Relaxed structures: amorphous Zr82Si18 oxide

A learned potential made each cell by melting and quenching, and DFT then relaxed it at 0 K.

A cell of the glass, with its volume free (O66Si6Zr27), relaxed in r2SCAN+rVV10:
99
Lattice="10.8128 0 0 0 10.8128 0 0 0 10.8128" pbc="T T T"
Si 6.117 5.607 0.097
Zr 7.445 8.77 0.246
Zr 0.634 3.341 0.43
Zr 2.604 6.315 0.546
O 2.502 8.797 0.501
O 9.192 10.036 0.474
O 2.19 1.929 0.55
O 5.299 9.075 0.621
O 9.234 7.561 0.68
O 7.046 0.107 0.997
Zr 0.176 9.054 1.129
O 2.035 4.628 1.191
O 9.879 4.775 1.406
O 4.822 3.151 1.529
O 0.648 6.962 1.546
Si 9.905 6.393 1.613
O 3.702 10.645 1.63
Zr 8.926 0.809 1.781
O 6.2 5.512 1.813
O 0.118 0.211 1.924
O 8.403 2.671 2.098
O 3.525 7.315 2.065
Si 3.253 8.999 2.061
Zr 1.98 0.942 2.291
Zr 5.806 10.42 2.421
O 6.845 8.38 2.47
O 0.706 2.66 2.576
Si 5.362 4.218 2.578
O 1.831 9.366 2.84
O 8.928 6.404 2.97
O 10.096 8.826 3.03
Zr 8.491 4.332 3.173
Zr 5.176 7.133 3.331
O 4.434 9.067 3.327
O 4.355 5.186 3.399
O 7.927 10.569 3.445
O 6.491 3.807 3.694
O 2.742 1.612 3.937
Zr 8.373 8.396 3.897
O 5.561 0.837 4.008
Si 0.781 3.299 4.069
O 10.096 3.956 4.245
O 1.837 4.446 4.378
Zr 0.739 8.962 4.655
O 6.672 6.968 4.774
O 3.912 7.109 5.045
O 10.66 10.555 5.085
O 8.027 2.142 5.189
O 9.937 7.62 5.23
Zr 7.071 0.344 5.359
O 0.532 2.288 5.36
O 4.398 3.268 5.369
Zr 3.42 5.039 5.41
Zr 3.93 1.171 5.507
O 8.191 4.777 5.503
O 2.46 10.214 5.477
O 7.657 9.199 5.643
Zr 6.428 3.523 5.859
O 5.076 10.201 6.143
Zr 9.516 3.014 6.279
O 5.532 5.266 6.449
Si 6.29 6.671 6.354
O 1.594 8.071 6.411
Zr 3.626 8.74 6.398
Zr 9.435 6.241 6.504
Zr 0.93 0.693 6.598
O 5.821 1.721 6.623
O 10.611 4.617 6.854
O 2.722 1.41 7.094
O 2.569 5.264 7.149
O 5.397 7.795 7.123
O 7.65 6.921 7.249
O 7.654 0.183 7.422
O 7.964 3.425 7.691
Zr 7.03 9.081 7.663
O 10.777 10.03 7.684
O 10.207 1.694 7.756
O 10.524 6.86 8.083
Zr 1.085 5.102 8.421
Zr 1.032 8.402 8.415
O 3.045 9.09 8.413
Zr 6.014 1.266 8.649
O 5.715 9.95 8.967
O 5.273 3.083 9.055
Zr 9.577 0.074 9.221
O 8.336 9.129 9.179
O 7.766 1.405 9.631
Zr 8.533 3.298 9.637
O 2.101 3.772 9.6
O 10.355 4.229 9.65
O 1.763 6.719 9.575
O 4.303 1.032 9.976
O 0.399 9.628 9.984
Zr 4.003 9.906 10.153
O 6.638 7.034 10.412
Zr 3.856 3.071 10.458
O 7.175 4.465 10.482
O 9.96 1.817 10.705
O 4.492 5.372 10.672
